Relaxed surfaces of Mo2SiC (P63/mmc)

Miller indices refer to the conventional cell with roughly a = 3.0 Å, c = 12.1 Å. A slab's termination, or an adsorbate's site, needn't be the most stable one. Unless it was free, the lattice is the bulk crystal's, which may come from another functional.

A (10-10) slab (8 C, 16 Mo and 8 Si atoms), relaxed in r2SCAN:
32
Lattice="3.1036 0 0 0 12.2737 0 0 0 26.227" pbc="T T F"
Si 1.552 3.068 7.349
Mo 0 1.324 8.444
Mo 0 4.813 8.444
C 1.552 0.015 8.99
C 1.552 6.122 8.99
Mo 0 7.217 9.996
Mo 0 11.194 9.996
Si 0 3.068 10.104
Si 1.552 9.205 10.711
Mo 1.552 1.164 10.958
Mo 1.552 4.973 10.958
C 0 6.221 11.729
C 0 12.189 11.729
Si 1.552 3.068 12.654
Mo 1.552 7.352 12.673
Mo 1.552 11.059 12.673
Mo 0 1.215 13.554
Mo 0 4.922 13.554
Si 0 9.205 13.573
C 1.552 0.085 14.498
C 1.552 6.052 14.498
Mo 0 7.301 15.269
Mo 0 11.109 15.269
Si 0 3.068 15.516
Si 1.552 9.205 16.123
Mo 1.552 1.08 16.231
Mo 1.552 5.057 16.231
C 0 6.152 17.237
C 0 12.259 17.237
Mo 1.552 7.46 17.783
Mo 1.552 10.95 17.783
Si 0 9.205 18.878

A (10-11) slab (8 C, 16 Mo and 8 Si atoms), relaxed in r2SCAN with the first 13 atoms held:
32
Lattice="3.1036 0 0 1.5518 12.5645 0 0 0 25.9844" pbc="T T F"
C 1.552 11.415 11.01
Mo 1.552 3.914 11.201
Mo 3.104 10.101 11.639
Si 1.552 8.034 12.103
C 3.104 4.845 12.322
Si 1.552 1.656 12.541
Mo 1.552 12.154 13.006
Mo 1.552 5.776 13.443
C 3.104 10.84 13.635
Mo 3.104 3.339 13.827
Mo 1.552 9.526 14.264
Si 3.104 7.459 14.729
C 1.552 4.27 14.948
Si 1.552 2.787 7.348
Mo 3.103 0.825 8.012
C 3.103 12.013 8.334
Mo 3.104 4.306 8.747
Mo 1.552 10.733 9.113
Si 3.103 8.679 9.421
C 1.552 5.467 9.575
Si 3.103 2.226 9.964
Mo 1.551 0.227 10.452
Mo 3.103 6.366 10.754
Si 3.104 1.05 15.301
Mo 3.104 11.519 15.567
Mo 3.103 5.308 16.068
Mo 1.552 2.867 16.355
C 1.552 10.246 16.375
Mo 3.104 8.863 16.672
Si 1.552 6.947 17.597
C 3.104 3.685 17.675
Mo 1.552 4.673 18.467

A (20-21) slab (16 C, 32 Mo and 16 Si atoms), relaxed in r2SCAN with the first 28 atoms held:
64
Lattice="3.1036 0 0 1.5518 24.6941 0 0 0 27.0621" pbc="T T F"
Mo 1.552 16.671 11.298
Si 1.552 2.368 11.534
C 3.104 11.616 11.645
Si 1.552 20.864 11.757
Mo 1.552 6.56 11.993
Mo 3.104 0.362 12.216
C 3.104 17.716 12.313
Mo 1.552 10.376 12.411
Mo 3.104 4.178 12.634
Si 1.552 14.568 12.87
C 3.104 23.816 12.981
Si 3.104 8.37 13.093
Mo 1.552 18.761 13.329
C 1.552 5.223 13.649
Mo 3.104 12.563 13.552
Mo 1.552 22.577 13.747
Mo 3.104 16.379 13.969
Si 3.104 2.075 14.206
C 1.552 11.323 14.317
Si 3.104 20.571 14.429
Mo 3.104 6.267 14.665
Mo 1.552 0.07 14.888
C 1.552 17.424 14.985
Mo 3.104 10.083 15.083
Mo 1.552 3.886 15.305
Si 3.104 14.276 15.542
C 1.552 23.524 15.653
Si 1.552 8.078 15.764
Mo 3.104 4.726 7.514
Si 1.552 15.174 7.613
C 1.552 5.804 8.186
Mo 3.104 13.273 8.45
Si 3.104 2.553 8.624
Mo 3.104 16.856 8.824
C 1.552 11.935 8.898
Mo 3.104 6.773 9.405
C 1.552 18.077 9.554
Mo 1.552 0.751 9.758
Mo 3.104 10.761 9.815
Mo 1.552 4.36 9.958
Si 3.104 14.886 10.239
C 1.552 24.1 10.207
Si 1.552 8.686 10.282
Mo 3.104 18.998 10.723
C 3.104 5.517 10.927
Mo 1.552 12.929 10.948
Mo 3.104 22.917 11.153
Mo 3.104 18.539 15.947
Mo 1.552 12.224 16.15
Mo 3.104 22.213 16.348
C 3.104 4.892 16.416
Mo 1.552 16.167 16.561
Si 1.552 1.727 16.92
Mo 1.552 6.114 17.143
C 3.104 11.068 17.092
Si 1.552 20.278 17.058
Mo 1.552 9.719 17.541
Mo 1.552 24.415 17.459
C 3.104 17.107 17.718
Si 3.104 7.799 18.367
C 3.104 23.223 18.367
Mo 1.552 18.31 18.453
Mo 1.552 21.891 18.842
Si 3.104 19.994 19.667

A (10-12) slab (10 C, 20 Mo and 10 Si atoms), relaxed in r2SCAN:
40
Lattice="3.1036 0 0 0 13.3992 0 0 0 26.9912" pbc="T T F"
Mo 0 3.6 7.393
Si 0 1.245 7.884
C 1.552 4.501 8.294
Mo 1.552 12.645 8.529
C 0 11.249 8.598
Si 0 7.71 9.093
Mo 1.552 9.827 9.151
Mo 1.552 2.675 9.703
Mo 0 5.122 9.652
Si 1.552 0.34 10.655
Mo 0 11.699 10.821
C 0 3.481 10.951
Si 1.552 6.733 11.109
C 1.552 10.253 11.108
Mo 0 8.85 11.474
Mo 0 1.695 12.231
Mo 1.552 4.229 12.241
Si 0 12.661 13.156
Mo 1.552 10.596 13.314
C 1.552 2.386 13.496
C 0 9.086 13.496
Mo 1.552 7.576 13.677
Si 0 5.512 13.835
Mo 1.552 0.544 14.75
Mo 0 3.078 14.761
Mo 0 9.323 15.517
C 1.552 7.919 15.883
Si 1.552 11.44 15.882
C 0 1.292 16.04
Mo 0 6.473 16.17
Si 1.552 4.433 16.336
Mo 1.552 2.098 17.288
Mo 0 13.05 17.34
Mo 1.552 8.346 17.841
Si 0 10.462 17.898
C 0 6.924 18.394
Mo 1.552 5.527 18.463
C 1.552 0.272 18.697
Si 0 3.528 19.107
Mo 0 1.173 19.598
